Relaxed structures from a DFT study of C on Al's site next to C on O's site in Al2O3 (R-3c)

They can include metastable forms, forms that only their symmetry keeps from distorting, and reference structures, such as a clean host or a free molecule. Many lattices were held, and may come from another functional. Learned potentials proposed many of the starting structures, and made any amorphous part.

A supercell with the defect (75 Al, 2 C and 113 O atoms, charge +3), relaxed in r2SCAN:
190
Lattice="4.7596 10.9917 -4.3321 7.1393 -9.6178 -4.3321 -11.8989 -1.374 -4.3321" pbc="T T T"
Al -0.001 0.005 -11.1
Al 0.012 -2.754 -10.597
Al -2.38 1.403 -10.612
Al 2.372 1.375 -10.588
O -3.324 0.032 -9.785
O 6.221 -0.009 -9.753
O -3.105 2.875 -9.752
O -3.096 5.401 -9.753
O -3.11 -5.37 -9.738
O -0.932 -4.088 -9.698
O 1.653 -2.865 -9.745
O -3.116 -2.84 -9.706
O -0.727 -1.27 -9.73
O 4.032 -1.271 -9.737
O 1.457 -0.012 -9.748
O -0.743 1.244 -9.728
O 4.023 1.253 -9.74
O 1.641 2.852 -9.742
O -0.916 4.135 -9.749
Al -2.394 -1.331 -9.047
Al -4.769 -5.49 -8.905
Al 0.006 -5.496 -8.902
Al 2.391 -1.39 -8.906
Al 7.138 -1.379 -8.901
Al 4.762 2.738 -8.904
Al -4.758 2.782 -8.917
Al -0.007 2.753 -8.914
Al -2.385 6.878 -8.905
Al 0.054 -0.012 -8.461
Al -4.826 0.088 -8.484
Al -4.755 -8.229 -8.415
Al -2.392 -4.159 -8.425
Al 2.397 -4.134 -8.438
Al 4.75 -0.005 -8.409
Al 9.519 0 -8.431
Al -2.379 4.148 -8.438
Al 2.379 4.093 -8.414
Al -4.76 8.241 -8.426
O -3.845 -9.614 -7.583
O -1.665 -8.356 -7.578
O -6.404 -8.349 -7.583
O 0.737 -6.776 -7.582
O -4.024 -6.735 -7.578
O -6.201 -5.466 -7.566
O -1.449 -5.495 -7.57
O 3.318 -5.515 -7.602
O 0.756 -4.264 -7.587
O -4.012 -4.187 -7.564
O 5.489 -4.222 -7.583
O -6.385 -2.615 -7.576
O 3.099 -2.643 -7.574
O 7.87 -2.627 -7.573
O 0.899 -1.385 -7.57
O 5.68 -1.368 -7.574
O 10.435 -1.367 -7.571
O -6.42 -0.102 -7.583
O -1.791 -0.089 -7.644
O 3.092 -0.119 -7.574
O 7.87 -0.109 -7.582
O -4.047 1.509 -7.596
O 0.696 1.466 -7.57
O 5.485 1.48 -7.584
O 10.246 1.486 -7.588
O -6.225 2.748 -7.573
O 3.293 2.732 -7.575
O -1.459 2.774 -7.587
O 8.065 2.756 -7.605
O -4.022 4.013 -7.575
O 0.727 4.003 -7.578
O 5.487 4.002 -7.588
O -6.417 5.609 -7.574
O -1.638 5.628 -7.595
O 3.112 5.584 -7.565
O -3.839 6.869 -7.584
O 0.942 6.889 -7.61
O -6.417 8.132 -7.586
O -1.678 8.148 -7.569
O -4.044 9.728 -7.58
O -3.787 -1.224 -7.548
O -1.637 -2.615 -7.428
Al 7.139 1.388 -6.777
Al -2.4 1.469 -6.781
Al -7.128 -6.856 -6.747
Al -2.38 -6.873 -6.731
Al 2.39 -6.873 -6.747
Al 0.118 -2.821 -6.733
Al -4.766 -2.737 -6.731
Al 4.759 -2.745 -6.739
Al 9.518 -2.747 -6.746
Al -7.159 1.376 -6.744
Al 2.365 1.369 -6.737
Al -4.761 5.496 -6.749
Al 0.006 5.493 -6.742
Al 4.769 5.473 -6.722
Al -2.417 9.617 -6.709
C -2.76 -0.656 -6.642
Al -7.15 -1.371 -6.27
Al 7.126 -1.368 -6.259
Al -4.792 2.748 -6.264
Al -0.004 2.75 -6.263
Al 4.74 2.746 -6.261
Al -9.519 2.756 -6.255
Al -2.384 6.864 -6.252
Al 7.147 6.871 -6.254
Al 2.377 -9.627 -6.209
Al -4.742 -5.492 -6.25
Al 0.015 -5.543 -6.247
Al 4.769 -5.48 -6.247
C -2.098 -1.906 -6.168
Al 2.394 -1.363 -6.25
Al 2.389 6.862 -6.233
O -3.014 -2.731 -5.544
O -0.884 -1.61 -5.502
O 4.035 -9.732 -5.438
O 1.659 -8.136 -5.431
O 6.405 -8.135 -5.432
O -0.924 -6.892 -5.413
O 3.848 -6.882 -5.449
O -3.096 -5.608 -5.409
O 1.671 -5.614 -5.421
O 6.414 -5.601 -5.403
O -0.673 -4.063 -5.387
O -5.406 -3.957 -5.392
O 4.037 -4.005 -5.416
O -8.045 -2.743 -5.419
O 1.447 -2.735 -5.401
O 6.22 -2.737 -5.407
O -10.249 -1.49 -5.432
O -5.418 -1.487 -5.426
O 4.034 -1.48 -5.409
O -7.862 0.107 -5.409
O 1.602 0.093 -5.418
O 6.425 0.124 -5.39
O -5.67 1.347 -5.417
O -1.007 1.315 -5.439
O -10.44 1.376 -5.413
O 3.817 1.366 -5.416
O -3.125 2.544 -5.402
O -7.866 2.636 -5.41
O 1.627 2.622 -5.409
O 6.398 2.662 -5.43
O -5.488 4.226 -5.417
O -0.741 4.22 -5.419
O 4.025 4.229 -5.408
O -3.299 5.484 -5.423
O 1.451 5.494 -5.417
O 6.218 5.505 -5.409
O -0.724 6.757 -5.424
O 4.031 6.757 -5.408
O 1.646 8.358 -5.43
O 6.409 8.363 -5.428
O 3.834 9.62 -5.434
Al 4.763 -8.241 -4.583
Al 2.403 -4.133 -4.568
Al -9.525 -0.006 -4.574
Al -0.031 0.009 -4.561
Al 4.75 0.008 -4.579
Al -2.374 4.144 -4.571
Al 2.373 4.116 -4.571
Al 4.761 8.244 -4.577
Al -2.313 -4.197 -4.531
Al -4.909 -0.015 -4.481
Al 2.381 -6.863 -4.095
Al 4.765 -2.735 -4.09
Al -7.18 1.389 -4.085
Al 2.365 1.371 -4.089
Al 0.003 5.501 -4.085
Al 4.752 5.497 -4.082
Al -4.822 -2.761 -4.003
Al 0.023 -2.829 -4.041
Al -2.325 1.473 -3.996
O 3.125 -5.383 -3.256
O -1.635 -2.88 -3.251
O 3.109 -2.853 -3.256
O -4.013 -1.266 -3.319
O 0.681 -1.272 -3.295
O -1.512 -0.017 -3.327
O 3.293 -0.005 -3.255
O -4.01 1.216 -3.316
O 0.696 1.254 -3.258
O 0.945 -4.151 -3.232
O -6.245 -0.002 -3.227
O -1.616 2.901 -3.238
O 3.095 2.855 -3.246
O 0.924 4.13 -3.244
O 3.109 5.388 -3.235
Al -2.376 -1.391 -2.416
Al 2.37 -1.377 -2.419
Al 0.026 2.762 -2.385
Al 0.004 0.003 -1.912
